Relaxed crystal structures

BaFe2O4 (C2), relaxed in r2SCAN+U:
{"group": "C2", "cell": {"a": 5.405, "b": 9.425, "c": 9.044, "beta": 92.17}, "sites": [["Ba", "2a", 0, -0.0053, 0], ["Ba", "2b", 0, 0, 0.5], ["Fe", "4c", -0.0137, 0.3336, 0.1993], ["Fe", "4c", -0.0185, 0.6675, 0.3016], ["O", "2a", 0, 0.3815, 0], ["O", "2b", 0, 0.7165, 0.5], ["O", "4c", 0.1292, 0.4893, 0.2947], ["O", "4c", 0.1455, 0.8187, 0.2182], ["O", "4c", 0.1456, 0.1609, 0.242]]}

CsFeO2 (I-42d), relaxed in PBE+U:
{"group": "I-42d", "cell": {"a": 6.009, "c": 8.449}, "sites": [["Fe", "4a", 0, 0, 0], ["Cs", "4b", 0, 0, 0.5], ["O", "8d", 0.0726, 0.25, 0.125]]}
